Relaxed point defects in LiNdTi2O6 (Pmc21)

Each is one defect in a periodic cell, named by the atoms that it adds and removes. Nearby atoms may have rearranged, and its site needn't be the most stable one. Unless it was free, the lattice is the bulk crystal's, which may come from another functional.

O in place of one Nd atom (Li8Nd7O49Ti16, charge -6, atomic moments summing to 0.9 μB), loosely relaxed in r2SCAN:
80
Lattice="0 10.6576 0 -7.6217 5.3288 -5.5391 -7.6217 5.3288 5.5391" pbc="T T T"
O -7.582 9.875 -4.825
O -7.613 15.314 -4.732
O -9.819 10.842 -3.627
O -5.303 10.882 -3.552
O -9.91 16.215 -3.561
O -5.444 5.515 -3.545
O -9.212 8.297 -3.112
O -5.988 8.333 -3.107
O -5.962 13.614 -3.116
O -9.136 13.661 -3.131
Li -7.616 9.582 -2.789
Li -7.412 14.931 -2.842
Nd -3.852 4.132 -2.443
Nd -11.365 9.411 -2.314
Nd -3.807 9.405 -2.328
O -11.318 12.421 -2.263
Nd -11.424 14.708 -2.305
Ti -5.775 6.695 -2.209
Ti -9.419 12.097 -2.151
Ti -5.827 12.085 -2.182
Ti -9.39 6.699 -2.13
O -7.581 11.462 -2.083
O -7.605 6.176 -2.008
O -3.798 7.095 -1.878
O -3.821 12.481 -1.906
O -11.385 17.771 -1.932
O -9.667 10.386 -0.951
O -5.325 5.135 -0.805
O -2.278 5.148 -0.84
O -5.286 10.453 -0.768
O -2.238 10.477 -0.808
O -12.947 15.795 -0.829
O -9.876 15.814 -0.816
O -12.266 10.909 -0.577
O -9.134 13.047 -0.447
O -6.017 13.025 -0.358
O -13.762 13.05 -0.414
O -13.532 18.342 -0.363
O -1.636 2.377 -0.325
O -9.218 7.704 -0.312
O -5.982 7.689 -0.322
O -1.549 7.719 -0.328
Li -7.59 11.733 -0.053
Li -0.135 1.209 0.007
Li -7.613 6.462 0.026
Li -15.181 17.161 0.005
Ti -13.389 9.566 0.264
Nd -3.829 11.936 0.45
Nd -11.433 17.231 0.443
Nd -3.805 6.589 0.513
Ti -9.453 9.379 0.536
Ti -1.747 3.991 0.609
Ti -1.712 9.283 0.608
Ti -13.381 14.494 0.608
Ti -9.469 14.492 0.609
Ti -5.854 14.605 0.639
O -11.415 8.906 0.714
Ti -5.836 9.214 0.71
O -3.778 3.606 0.822
O -3.729 8.917 0.816
O -7.597 9.866 0.783
O -11.416 14.342 0.784
O -7.623 15.194 0.765
O -9.856 10.878 1.939
O -5.285 5.476 1.972
O -5.265 10.839 1.991
O -9.907 16.229 2.001
O -5.905 13.49 2.291
O -5.903 8.304 2.385
O -9.34 8.379 2.411
O -9.245 13.655 2.423
Li -7.608 9.401 2.785
Li -7.739 14.969 2.8
Ti -9.444 11.997 3.303
O -7.662 6.473 3.365
Ti -9.42 6.798 3.354
Ti -5.819 12.031 3.418
O -7.608 11.49 3.491
Ti -5.724 6.451 3.641
O -6.44 4.6 4.111

O in place of one Ti atom (Li8Nd8O49Ti15, charge -2), loosely relaxed in r2SCAN:
80
Lattice="0 10.6576 0 -7.6217 5.3288 -5.5391 -7.6217 5.3288 5.5391" pbc="T T T"
Li -7.63 11.824 -5.53
Li -7.625 6.535 -5.383
O -7.674 9.899 -4.879
O -7.614 15.184 -4.828
O -5.227 5.255 -3.766
O -9.933 10.911 -3.599
O -9.865 16.236 -3.569
O -5.389 10.762 -3.546
O -6.895 7.067 -3.408
O -9.308 8.366 -3.12
O -6.308 8.379 -3.083
O -6.02 13.529 -3.129
O -9.218 13.645 -3.109
Li -7.782 9.623 -2.76
Li -7.386 15.004 -2.828
Nd -3.871 4.109 -2.371
O -7.521 6.405 -2.266
Nd -3.864 9.302 -2.29
Nd -11.452 9.432 -2.338
Nd -11.399 14.741 -2.336
Ti -9.483 6.81 -2.182
Ti -5.858 12.006 -2.159
Ti -9.434 12.072 -2.196
O -3.639 7.046 -2.008
O -7.655 11.446 -2.021
O -3.829 12.396 -1.963
O -11.432 12.42 -1.914
O -11.405 17.744 -1.93
O -12.972 10.456 -0.868
O -2.315 5.075 -0.831
O -5.326 10.432 -0.798
O -2.289 10.407 -0.822
O -9.897 10.454 -0.817
O -12.939 15.761 -0.804
O -9.85 15.793 -0.816
O -5.38 4.99 -0.738
Li -6.92 6.229 -0.456
O -1.639 2.344 -0.351
O -9.216 7.693 -0.412
O -13.581 18.273 -0.358
O -1.587 7.676 -0.342
O -6.03 12.932 -0.324
O -13.636 13.017 -0.304
O -9.265 13.037 -0.35
O -5.911 7.735 -0.156
Li -7.688 11.75 0.014
Nd -3.878 6.592 0.316
Nd -3.803 11.87 0.42
Ti -1.818 3.943 0.546
Ti -9.401 9.233 0.55
Nd -11.467 11.912 0.48
Nd -11.434 17.215 0.469
Ti -1.761 9.24 0.585
Ti -5.848 9.279 0.646
Ti -5.835 14.508 0.597
Ti -13.503 14.628 0.563
Ti -9.37 14.616 0.596
Ti -13.426 19.985 0.56
O -11.361 8.818 0.736
O -7.61 15.168 0.722
O -7.628 9.87 0.754
O -3.828 3.532 0.86
O -3.757 8.929 0.855
O -11.475 14.233 0.86
O -9.859 10.839 1.922
O -5.349 5.576 1.965
O -5.296 10.891 2.002
O -9.922 16.151 1.988
O -9.262 8.266 2.405
O -9.187 13.628 2.389
O -5.997 8.36 2.523
O -6.013 13.644 2.466
Li -7.668 9.531 2.788
Li -7.609 14.886 2.783
Ti -9.417 6.703 3.346
Ti -5.853 6.728 3.348
Ti -9.418 12.049 3.299
Ti -5.876 12.06 3.409
O -7.632 6.135 3.508
O -7.604 11.413 3.53

O in place of one Ti atom (Li8Nd8O49Ti15, charge -4), loosely relaxed in r2SCAN:
80
Lattice="0 10.6576 0 -7.6217 5.3288 -5.5391 -7.6217 5.3288 5.5391" pbc="T T T"
Li -7.62 11.801 -5.534
Li -7.455 6.514 -4.884
O -7.659 9.913 -4.819
O -7.645 15.149 -4.806
O -5.292 5.42 -3.736
O -9.955 10.928 -3.576
O -5.319 10.963 -3.566
O -9.959 16.177 -3.585
O -5.938 8.509 -3.226
O -9.337 8.395 -3.148
O -9.26 13.615 -3.109
O -5.995 13.607 -3.111
O -7.575 6.672 -2.854
Li -7.611 14.575 -2.815
Li -7.617 9.442 -2.744
Nd -3.854 4.155 -2.361
Nd -3.895 9.337 -2.331
Nd -11.431 9.369 -2.331
Nd -11.467 14.749 -2.309
Ti -9.437 12.041 -2.18
Ti -5.824 12.052 -2.154
Ti -9.333 6.655 -2.133
Li -5.802 6.757 -2.118
O -3.698 7.029 -2.004
O -7.637 11.463 -2.032
O -11.433 17.713 -1.979
O -7.796 5.55 -1.915
O -11.452 12.434 -1.897
O -3.813 12.483 -1.886
O -5.32 5.048 -0.757
O -2.307 5.108 -0.8
O -2.326 10.439 -0.795
O -12.973 10.452 -0.848
O -9.919 10.488 -0.806
O -5.319 10.502 -0.797
O -12.953 15.808 -0.804
O -9.965 15.797 -0.775
O -9.288 7.762 -0.464
O -5.861 7.809 -0.392
O -1.611 2.35 -0.318
O -1.626 7.697 -0.334
O -13.656 12.998 -0.333
O -9.239 13.047 -0.34
O -6.045 13.007 -0.313
O -13.593 18.346 -0.345
Li -7.641 11.803 0.012
Nd -3.881 6.587 0.362
Nd -11.451 17.246 0.424
Nd -11.46 11.942 0.474
Nd -3.833 11.936 0.479
Ti -1.798 3.915 0.627
Ti -9.405 9.259 0.557
Ti -5.84 9.251 0.573
Ti -1.826 9.288 0.593
Ti -9.403 14.624 0.604
Ti -5.862 14.625 0.585
Ti -13.444 20.019 0.608
O -7.634 9.867 0.709
Ti -13.507 14.574 0.658
O -11.391 8.886 0.782
O -11.422 14.259 0.811
O -7.647 15.097 0.822
O -3.831 3.58 0.856
O -3.806 8.912 0.862
O -9.854 10.865 1.931
O -5.333 5.553 1.985
O -5.364 10.873 1.984
O -9.963 16.204 2.013
O -9.247 8.29 2.411
O -6.025 8.306 2.442
O -9.245 13.643 2.438
O -5.991 13.633 2.468
Li -7.636 9.568 2.753
Li -7.617 14.825 2.795
Ti -9.431 12.055 3.349
O -7.649 6.1 3.45
Ti -9.415 6.726 3.379
Ti -5.892 6.714 3.368
Ti -5.847 12.047 3.41
O -7.624 11.443 3.535

O in place of one Ti atom (Li8Nd8O49Ti15, charge -1, atomic moments summing to 0.9 μB), loosely relaxed in r2SCAN:
80
Lattice="0 10.6576 0 -7.6217 5.3288 -5.5391 -7.6217 5.3288 5.5391" pbc="T T T"
Li -7.636 6.467 -5.52
Li -7.638 11.811 -5.519
O -7.64 9.857 -4.821
O -7.618 15.191 -4.818
O -5.255 5.33 -3.763
O -9.909 10.907 -3.602
O -9.871 16.236 -3.553
O -5.392 10.718 -3.532
O -6.863 6.953 -3.308
O -5.999 13.526 -3.161
O -9.288 8.336 -3.117
O -9.208 13.656 -3.111
O -6.368 8.182 -3.021
Li -7.53 14.831 -2.812
Li -7.815 9.644 -2.743
Nd -3.883 4.133 -2.374
Nd -3.813 9.32 -2.276
Nd -11.448 9.451 -2.347
Nd -11.391 14.731 -2.331
O -7.499 6.332 -2.242
Ti -9.555 6.805 -2.158
Ti -5.843 12.006 -2.166
Ti -9.423 12.071 -2.201
O -3.642 7.046 -2
O -7.643 11.465 -2.021
O -3.819 12.402 -1.978
O -11.429 12.405 -1.931
O -11.418 17.763 -1.902
O -12.988 10.454 -0.879
O -2.285 5.079 -0.833
O -5.307 10.445 -0.806
O -2.273 10.426 -0.822
O -9.882 10.463 -0.833
O -12.936 15.771 -0.812
O -9.869 15.809 -0.805
O -5.383 5.014 -0.738
O -1.63 2.348 -0.361
O -9.219 7.694 -0.401
O -1.587 7.683 -0.354
O -9.269 13.056 -0.362
O -13.587 18.293 -0.357
Li -6.978 6.24 -0.344
O -6.014 12.945 -0.342
O -13.635 13.01 -0.306
O -5.907 7.751 -0.175
Li -7.676 11.776 0.02
Nd -3.861 6.592 0.33
Nd -3.794 11.887 0.423
Ti -1.806 3.942 0.543
Ti -9.392 9.255 0.548
Nd -11.452 11.911 0.461
Ti -13.458 14.643 0.518
Nd -11.447 17.239 0.507
Ti -13.452 19.988 0.546
Ti -1.772 9.237 0.572
Ti -5.842 9.295 0.636
Ti -5.825 14.519 0.587
Ti -9.363 14.628 0.599
O -11.386 8.868 0.746
O -7.624 9.879 0.741
O -7.608 15.181 0.713
O -3.811 3.551 0.849
O -3.748 8.932 0.852
O -11.497 14.217 0.887
O -9.851 10.843 1.914
O -5.355 5.583 1.953
O -5.282 10.908 2.01
O -9.921 16.157 1.981
O -9.262 8.279 2.382
O -9.179 13.642 2.381
O -5.99 8.372 2.505
O -6.008 13.65 2.456
Li -7.666 9.535 2.787
Li -7.6 14.896 2.789
Ti -9.416 6.727 3.33
Ti -5.848 6.742 3.335
Ti -9.418 12.06 3.285
Ti -5.891 12.072 3.386
O -7.63 6.153 3.498
O -7.605 11.417 3.529

O in place of one Ti atom (Li8Nd8O49Ti15, charge -3, atomic moments summing to 0.9 μB), loosely relaxed in r2SCAN:
80
Lattice="0 10.6576 0 -7.6217 5.3288 -5.5391 -7.6217 5.3288 5.5391" pbc="T T T"
Li -7.618 11.81 -5.506
Li -7.624 6.457 -5.43
O -7.665 9.907 -4.797
O -7.644 15.124 -4.806
O -5.274 5.386 -3.7
O -9.957 10.935 -3.571
O -5.329 10.923 -3.546
O -9.934 16.195 -3.549
O -5.991 8.455 -3.183
O -7.613 6.587 -3.131
O -9.347 8.438 -3.077
O -9.251 13.634 -3.086
O -5.993 13.59 -3.11
Li -7.592 14.601 -2.783
Li -7.619 9.518 -2.736
Nd -3.843 4.123 -2.348
Nd -3.894 9.324 -2.307
Nd -11.467 9.408 -2.312
Nd -11.455 14.745 -2.275
Ti -9.434 6.778 -2.169
Ti -9.441 12.045 -2.167
Li -5.729 6.709 -2.123
Ti -5.832 12.04 -2.142
O -7.651 5.794 -2.045
O -3.702 7.012 -1.992
O -7.641 11.462 -2.024
O -11.464 12.424 -1.896
O -3.802 12.454 -1.888
O -11.39 17.727 -1.949
O -5.334 5.041 -0.755
O -2.301 5.096 -0.796
O -2.318 10.433 -0.777
O -12.99 10.47 -0.822
O -9.916 10.485 -0.801
O -5.317 10.5 -0.787
O -12.95 15.804 -0.781
O -9.905 15.802 -0.785
O -9.245 7.746 -0.453
O -5.852 7.813 -0.39
O -1.617 2.349 -0.293
O -1.636 7.676 -0.323
O -13.66 13.015 -0.34
O -9.256 13.042 -0.335
O -6.035 13 -0.316
O -13.573 18.342 -0.341
Li -7.649 11.8 0.036
Nd -3.88 6.575 0.38
Nd -11.471 11.94 0.487
Nd -3.834 11.925 0.484
Nd -11.445 17.222 0.454
Ti -1.812 3.942 0.611
Ti -9.405 9.259 0.558
Ti -5.841 9.257 0.586
Ti -1.827 9.258 0.597
Ti -9.4 14.629 0.601
Ti -5.86 14.609 0.591
Ti -13.442 20.018 0.62
O -7.631 9.866 0.723
Ti -13.514 14.557 0.674
O -11.381 8.87 0.783
O -11.433 14.259 0.84
O -7.641 15.094 0.814
O -3.822 3.579 0.872
O -3.797 8.908 0.886
O -9.854 10.854 1.939
O -5.361 5.556 1.987
O -5.338 10.88 2.018
O -9.943 16.187 2.016
O -9.246 8.281 2.413
O -6.025 8.314 2.436
O -9.239 13.64 2.441
O -5.987 13.622 2.477
Li -7.64 9.557 2.763
Li -7.616 14.84 2.809
Ti -9.434 12.062 3.34
Ti -9.435 6.721 3.365
Ti -5.874 6.735 3.36
Ti -5.872 12.041 3.431
O -7.648 6.121 3.545
O -7.626 11.438 3.549

O in place of one Ti atom (Li8Nd8O49Ti15, charge +1, atomic moments summing to 2.6 μB), loosely relaxed in r2SCAN:
80
Lattice="0 10.6576 0 -7.6217 5.3288 -5.5391 -7.6217 5.3288 5.5391" pbc="T T T"
O -7.594 9.849 -4.816
O -7.594 15.232 -4.771
O -5.362 10.708 -3.555
O -9.881 10.89 -3.642
O -9.87 16.24 -3.551
O -9.357 8.318 -3.199
O -5.996 13.49 -3.182
O -9.199 13.644 -3.144
O -6.541 6.892 -2.94
O -6.433 8.224 -2.885
Li -7.548 14.735 -2.777
Li -7.889 9.611 -2.679
Nd -11.456 9.496 -2.383
Nd -3.733 4.032 -2.333
Nd -3.781 9.334 -2.269
Nd -11.373 14.696 -2.347
Ti -9.586 6.804 -2.174
Ti -5.845 11.983 -2.187
Ti -9.401 12.059 -2.235
O -7.489 6.313 -2.139
O -3.615 7.053 -2.025
O -7.642 11.443 -2.04
O -11.421 12.361 -1.973
O -3.812 12.355 -1.996
O -11.421 17.811 -1.898
O -2.197 5.131 -0.851
O -13.008 10.423 -0.888
O -9.861 10.446 -0.864
O -5.289 10.436 -0.81
O -2.236 10.449 -0.825
O -12.908 15.779 -0.83
O -9.891 15.833 -0.816
O -5.209 4.92 -0.722
O -1.642 2.388 -0.411
O -9.213 7.707 -0.389
O -1.549 7.723 -0.393
O -9.275 13.066 -0.409
O -13.608 18.279 -0.371
O -6.06 12.926 -0.33
O -13.602 12.994 -0.273
O -5.934 7.705 -0.162
Li -0.015 1.15 -0.01
Li -0.029 6.47 0.004
Li -7.466 6.574 -0.016
Li -7.674 11.764 0.001
Nd -3.846 6.607 0.317
Nd -11.404 11.914 0.404
Nd -3.78 11.891 0.393
Ti -1.727 3.98 0.512
Ti -9.331 9.304 0.545
Ti -13.412 14.651 0.504
Nd -11.437 17.267 0.513
Ti -13.5 19.914 0.491
Ti -1.759 9.244 0.563
Ti -5.796 9.268 0.617
Ti -9.402 14.618 0.568
O -7.62 15.242 0.631
O -3.879 3.655 0.692
O -7.588 9.875 0.716
Ti -5.951 14.455 0.654
O -3.734 8.931 0.829
O -11.433 8.954 0.783
O -11.463 14.221 0.868
O -12.721 10.56 1.769
O -5.379 5.579 1.939
O -9.805 10.841 1.884
O -5.254 10.906 1.998
O -9.895 16.152 1.956
O -9.252 8.255 2.344
O -9.148 13.645 2.335
O -6.006 13.646 2.416
O -5.975 8.372 2.502
Li -7.638 9.514 2.795
Li -7.645 14.897 2.854
Ti -9.392 6.701 3.321
Ti -5.834 6.737 3.322
Ti -9.401 12.07 3.26
Ti -5.875 12.019 3.362
O -7.62 6.152 3.496
O -7.576 11.411 3.499

Li in place of one O atom (Li9Nd8O47Ti16, charge +1), loosely relaxed in r2SCAN:
80
Lattice="0 10.6576 0 -7.6217 5.3288 -5.5391 -7.6217 5.3288 5.5391" pbc="T T T"
O -7.588 9.866 -4.927
O -7.6 15.174 -4.807
O -5.326 5.483 -3.618
O -5.356 10.846 -3.589
O -9.821 10.86 -3.602
O -9.83 16.19 -3.598
O -5.976 13.602 -3.155
O -9.161 8.334 -3.1
O -6.051 8.338 -3.051
Li -7.575 9.842 -3.052
O -9.205 13.616 -3.13
Li -7.611 14.777 -2.772
Nd -11.389 9.408 -2.354
Nd -3.81 4.056 -2.318
Nd -3.817 9.378 -2.316
Nd -11.357 14.713 -2.324
Ti -9.435 6.727 -2.23
Ti -5.796 6.689 -2.241
Ti -9.38 12.039 -2.206
Ti -5.801 12.048 -2.192
O -3.796 7.038 -1.984
O -7.592 11.46 -2.019
O -11.4 12.377 -1.975
O -3.784 12.383 -1.974
O -11.378 17.719 -1.967
O -7.594 6.324 -1.879
Li -7.652 8.413 -1.171
O -2.248 5.112 -0.85
O -5.351 5.165 -0.801
O -12.943 10.429 -0.829
O -9.884 10.437 -0.81
O -2.245 10.445 -0.827
O -5.301 10.472 -0.8
O -12.909 15.755 -0.822
O -9.819 15.774 -0.78
O -1.6 2.352 -0.366
O -9.258 7.708 -0.369
O -1.585 7.672 -0.392
O -13.582 12.998 -0.363
O -9.244 12.991 -0.367
O -5.941 13.041 -0.393
O -13.585 18.324 -0.395
Li -8.029 6.158 0.045
Li -15.222 11.775 0.007
Li -7.611 11.799 -0.023
Li -15.222 17.136 0.001
Nd -3.769 6.585 0.421
Nd -11.417 11.887 0.413
Nd -3.763 11.937 0.418
Nd -11.413 17.222 0.445
Ti -1.757 3.941 0.536
Ti -1.763 9.253 0.548
O -7.584 9.674 0.523
Ti -13.423 14.584 0.545
Ti -9.472 9.28 0.628
Ti -9.404 14.529 0.61
Ti -5.816 14.611 0.569
Ti -13.454 19.93 0.567
Ti -5.763 9.423 0.695
O -3.761 3.602 0.795
O -11.411 8.895 0.827
O -3.739 8.898 0.816
O -11.424 14.219 0.827
O -7.611 15.095 0.763
O -5.318 5.524 1.943
O -9.848 10.829 1.93
O -9.86 16.183 1.944
O -5.264 10.85 1.962
O -9.228 8.285 2.417
O -5.963 8.286 2.394
O -9.237 13.598 2.405
O -5.931 13.606 2.393
Li -7.592 14.82 2.798
Li -7.636 9.429 2.887
Ti -9.377 6.689 3.331
Ti -5.818 6.701 3.321
Ti -9.361 12.019 3.344
Ti -5.816 12.066 3.377
O -7.593 6.116 3.49
O -7.589 11.423 3.455

Li in place of one O atom (Li9Nd8O47Ti16, charge +3), loosely relaxed in r2SCAN:
80
Lattice="0 10.6576 0 -7.6217 5.3288 -5.5391 -7.6217 5.3288 5.5391" pbc="T T T"
O -7.56 9.833 -4.904
O -7.628 15.159 -4.817
O -5.394 5.542 -3.674
O -9.753 10.807 -3.587
O -5.403 10.846 -3.556
O -9.928 16.109 -3.605
O -9.26 8.206 -3.156
O -9.289 13.57 -3.203
O -5.963 13.652 -3.152
Li -7.221 10.098 -3.087
O -6.109 8.353 -2.774
Li -7.647 14.679 -2.775
Nd -11.382 9.394 -2.358
Nd -3.785 4.08 -2.331
Ti -5.807 6.596 -2.28
Nd -3.833 9.378 -2.27
Nd -11.388 14.641 -2.332
Ti -9.372 12.019 -2.198
Ti -5.767 12.12 -2.17
Ti -9.493 17.283 -2.231
O -7.574 11.562 -1.989
O -11.423 12.323 -2.022
O -3.789 12.42 -1.987
O -11.456 17.703 -1.969
O -7.645 6.301 -1.877
O -3.877 7.029 -1.934
Li -7.815 8.436 -1.563
O -12.988 10.414 -0.854
O -2.194 5.111 -0.845
O -5.394 5.285 -0.785
O -9.858 10.441 -0.829
O -5.306 10.542 -0.755
O -2.276 10.463 -0.809
O -12.926 15.739 -0.845
O -9.895 15.772 -0.781
O -1.59 2.364 -0.398
O -9.325 7.721 -0.405
O -1.623 7.695 -0.424
O -13.577 12.997 -0.383
O -9.294 13.029 -0.401
O -5.927 13.116 -0.392
O -13.637 18.306 -0.381
Li -0.033 6.455 -0.005
Li -15.223 11.779 -0.012
Li -7.613 11.921 -0.026
Li -8.116 6.177 0.062
Nd -11.403 11.868 0.359
Nd -3.735 12.035 0.41
Nd -3.671 6.509 0.483
Ti -1.757 9.266 0.53
O -7.567 9.617 0.451
Ti -13.384 14.589 0.495
Nd -11.441 17.261 0.463
Ti -13.457 19.923 0.535
Ti -1.704 3.92 0.571
Ti -9.417 9.271 0.606
Ti -9.438 14.538 0.622
Ti -5.849 14.671 0.59
O -3.934 8.82 0.715
O -3.779 3.693 0.762
O -11.463 8.947 0.807
Ti -5.744 9.573 0.782
O -7.652 15.11 0.755
O -11.474 14.201 0.867
O -5.344 5.529 1.927
O -9.874 10.849 1.93
O -5.307 10.899 1.935
O -9.896 16.18 1.941
O -9.249 8.288 2.389
O -6.004 8.3 2.377
O -9.277 13.595 2.393
O -5.97 13.63 2.395
Li -7.654 14.831 2.814
Li -7.668 9.375 3.08
Ti -9.391 6.696 3.319
Ti -5.845 6.698 3.298
Ti -9.364 12.017 3.334
Ti -5.849 12.138 3.41
O -7.616 6.119 3.471
O -7.591 11.439 3.451

Li in place of one O atom (Li9Nd8O47Ti16, charge +2, atomic moments summing to 0.6 μB), loosely relaxed in r2SCAN:
80
Lattice="0 10.6576 0 -7.6217 5.3288 -5.5391 -7.6217 5.3288 5.5391" pbc="T T T"
O -7.577 9.851 -4.939
O -7.598 15.167 -4.81
O -5.349 5.508 -3.629
O -9.788 10.842 -3.599
O -5.367 10.844 -3.589
O -9.833 16.177 -3.596
O -9.216 13.601 -3.15
O -5.972 13.613 -3.156
O -9.162 8.311 -3.105
Li -7.534 9.879 -3.069
O -6.048 8.332 -3.01
Li -7.619 14.756 -2.769
Nd -11.377 9.4 -2.354
Nd -3.807 4.044 -2.304
Ti -5.777 6.652 -2.274
Nd -3.805 9.391 -2.327
Nd -11.352 14.692 -2.316
Ti -9.433 6.705 -2.235
Ti -9.367 12.037 -2.203
Ti -5.795 12.058 -2.201
O -7.582 11.471 -2.008
O -11.395 12.355 -1.997
O -3.784 12.371 -1.984
O -11.386 17.712 -1.969
O -7.586 6.345 -1.856
O -3.847 7.065 -1.925
Li -7.703 8.441 -1.229
O -2.238 5.118 -0.844
O -5.355 5.211 -0.792
O -12.948 10.417 -0.832
O -9.873 10.436 -0.805
O -2.24 10.445 -0.826
O -5.302 10.464 -0.792
O -12.909 15.751 -0.83
O -9.817 15.777 -0.783
O -1.6 2.35 -0.375
O -9.276 7.719 -0.362
O -1.587 7.674 -0.399
O -13.571 12.995 -0.373
O -9.25 12.997 -0.38
O -5.922 13.06 -0.397
O -13.596 18.314 -0.396
Li -15.22 11.775 0.001
Li -7.607 11.82 -0.024
Li -15.229 17.121 0.009
Li -8.068 6.15 0.058
Nd -11.409 11.891 0.389
Nd -3.75 11.959 0.409
Nd -11.414 17.228 0.446
Ti -1.742 3.932 0.54
Nd -3.728 6.56 0.468
Ti -1.76 9.252 0.539
O -7.583 9.667 0.52
Ti -13.41 14.582 0.533
Ti -13.46 19.915 0.549
Ti -9.465 9.278 0.633
Ti -9.406 14.526 0.609
Ti -5.818 14.623 0.574
Ti -5.757 9.472 0.73
O -3.757 3.621 0.788
O -11.427 8.911 0.835
O -3.764 8.891 0.802
O -11.423 14.222 0.825
O -7.612 15.089 0.765
O -5.318 5.514 1.944
O -9.851 16.184 1.937
O -9.882 10.842 1.95
O -5.266 10.854 1.96
O -9.233 8.293 2.421
O -5.961 8.275 2.379
O -9.253 13.589 2.402
O -5.935 13.601 2.393
Li -7.602 14.818 2.803
Li -7.641 9.406 2.944
Ti -9.37 6.689 3.327
Ti -5.819 6.695 3.318
O -7.585 11.429 3.449
Ti -9.356 12.016 3.351
Ti -5.819 12.08 3.384
O -7.591 6.115 3.486

Li in place of one Nd atom (Li9Nd7O48Ti16, charge -2), loosely relaxed in r2SCAN:
80
Lattice="0 10.6576 0 -7.6217 5.3288 -5.5391 -7.6217 5.3288 5.5391" pbc="T T T"
O -7.604 9.836 -4.823
O -7.617 15.181 -4.812
O -5.304 5.555 -3.631
O -9.883 10.841 -3.6
O -5.347 10.88 -3.573
O -9.902 16.186 -3.581
O -9.241 8.278 -3.139
O -5.992 8.309 -3.143
O -9.254 13.605 -3.146
O -5.998 13.636 -3.12
Li -7.595 9.562 -2.803
Li -7.627 14.827 -2.773
Nd -3.81 4.075 -2.374
Nd -11.433 9.401 -2.356
Nd -3.811 9.391 -2.366
Ti -5.793 6.691 -2.274
Nd -11.433 14.708 -2.341
Ti -9.388 6.704 -2.197
Ti -9.449 12.042 -2.16
Ti -5.856 12.053 -2.203
O -7.603 6.125 -2.073
O -7.628 11.448 -2.054
O -11.435 12.372 -2.032
O -11.435 17.729 -1.961
O -3.813 7.072 -1.905
O -3.814 12.409 -1.943
O -5.352 5.11 -0.831
O -2.273 5.111 -0.83
O -12.976 10.433 -0.842
O -9.894 10.434 -0.841
O -5.342 10.434 -0.815
O -2.284 10.435 -0.816
O -12.979 15.767 -0.829
O -9.89 15.767 -0.829
O -1.621 2.352 -0.358
O -9.249 7.693 -0.372
O -6.007 7.686 -0.366
O -1.618 7.687 -0.369
O -13.703 13.032 -0.434
O -9.167 13.033 -0.434
O -6.005 13.008 -0.356
O -13.618 18.349 -0.369
Li -7.615 6.431 -0.022
Li -7.62 11.773 -0.019
Nd -3.812 6.57 0.442
Li -11.423 11.515 0.423
Nd -3.812 11.909 0.43
Nd -11.434 17.199 0.414
Ti -9.434 9.307 0.539
Ti -13.43 19.966 0.539
Ti -1.753 3.945 0.572
Ti -5.848 9.246 0.565
Ti -1.774 9.247 0.564
Ti -13.404 14.504 0.55
Ti -9.461 14.505 0.55
Ti -5.869 14.602 0.572
O -7.628 9.852 0.728
O -7.643 15.166 0.717
O -3.815 3.582 0.807
O -11.435 8.869 0.796
O -3.813 8.897 0.815
O -11.435 14.276 0.781
O -5.363 5.512 1.94
O -9.943 10.886 1.908
O -5.344 10.857 1.959
O -9.9 16.21 1.965
O -9.247 8.307 2.417
O -5.991 8.277 2.395
O -9.253 13.637 2.395
O -6.005 13.608 2.402
Li -7.648 14.892 2.736
Li -7.616 9.497 2.767
Ti -9.389 6.724 3.336
Ti -9.451 12.019 3.265
Ti -5.857 12.033 3.343
Ti -5.794 6.713 3.38
O -7.62 6.12 3.484
O -7.644 11.453 3.467
Li -7.626 6.444 5.519
Li -7.628 11.761 5.517

Li in place of one Ti atom (Li9Nd8O48Ti15, charge -3), loosely relaxed in r2SCAN:
80
Lattice="0 10.6576 0 -7.6217 5.3288 -5.5391 -7.6217 5.3288 5.5391" pbc="T T T"
Li -7.626 6.473 -5.528
O -7.654 9.9 -4.855
O -7.641 15.198 -4.866
O -5.292 5.407 -3.751
O -9.937 10.896 -3.608
O -5.326 10.945 -3.598
O -9.921 16.175 -3.62
O -5.969 8.45 -3.252
O -9.222 8.32 -3.153
O -9.225 13.629 -3.134
O -6.03 13.626 -3.12
Li -7.596 9.474 -2.783
Li -7.562 14.932 -2.785
Nd -3.862 4.147 -2.394
Nd -3.885 9.334 -2.373
Nd -11.428 9.375 -2.351
Li -5.87 6.725 -2.3
Nd -11.451 14.751 -2.336
Ti -9.302 6.684 -2.213
Ti -9.413 12.05 -2.224
Ti -5.84 12.06 -2.203
O -7.672 6.071 -2.106
O -7.632 11.442 -2.064
O -3.691 7.04 -2.01
O -11.439 17.726 -1.983
O -11.433 12.426 -1.941
O -3.816 12.462 -1.928
O -12.96 10.444 -0.873
O -5.338 5.018 -0.764
O -2.304 5.078 -0.824
O -5.332 10.446 -0.831
O -2.315 10.424 -0.832
O -9.898 10.452 -0.833
O -12.945 15.795 -0.828
O -9.894 15.775 -0.828
O -1.611 2.34 -0.353
O -9.198 7.687 -0.398
O -1.612 7.681 -0.355
O -13.639 12.993 -0.381
O -9.222 13.023 -0.369
O -13.598 18.342 -0.361
O -5.977 7.712 -0.287
O -6.038 12.972 -0.329
Li -7.434 6.413 -0.197
Li -7.637 11.76 -0.016
Li -15.225 17.135 -0.008
Nd -3.874 6.578 0.333
Nd -11.459 11.923 0.439
Nd -3.827 11.896 0.434
Nd -11.44 17.235 0.386
Ti -9.401 9.246 0.542
Ti -1.79 3.923 0.574
Ti -5.846 9.252 0.568
Ti -1.803 9.267 0.565
Ti -13.513 14.545 0.634
Ti -9.397 14.597 0.556
Ti -5.849 14.566 0.579
Ti -13.459 20.014 0.58
O -7.626 9.869 0.715
O -7.628 15.199 0.736
O -11.376 8.873 0.754
O -3.807 8.901 0.822
O -11.403 14.257 0.776
O -3.808 3.544 0.852
O -9.858 10.866 1.914
O -5.34 5.551 1.953
O -5.352 10.868 1.961
O -9.934 16.2 1.968
O -9.242 8.296 2.401
O -6.016 8.314 2.437
O -9.213 13.645 2.392
O -6.006 13.635 2.439
Li -7.628 9.569 2.756
Li -7.614 14.866 2.764
Ti -9.436 6.728 3.333
Ti -5.852 6.723 3.333
Ti -9.418 12.066 3.315
Ti -5.841 12.044 3.394
O -7.64 6.128 3.49
O -7.621 11.444 3.519
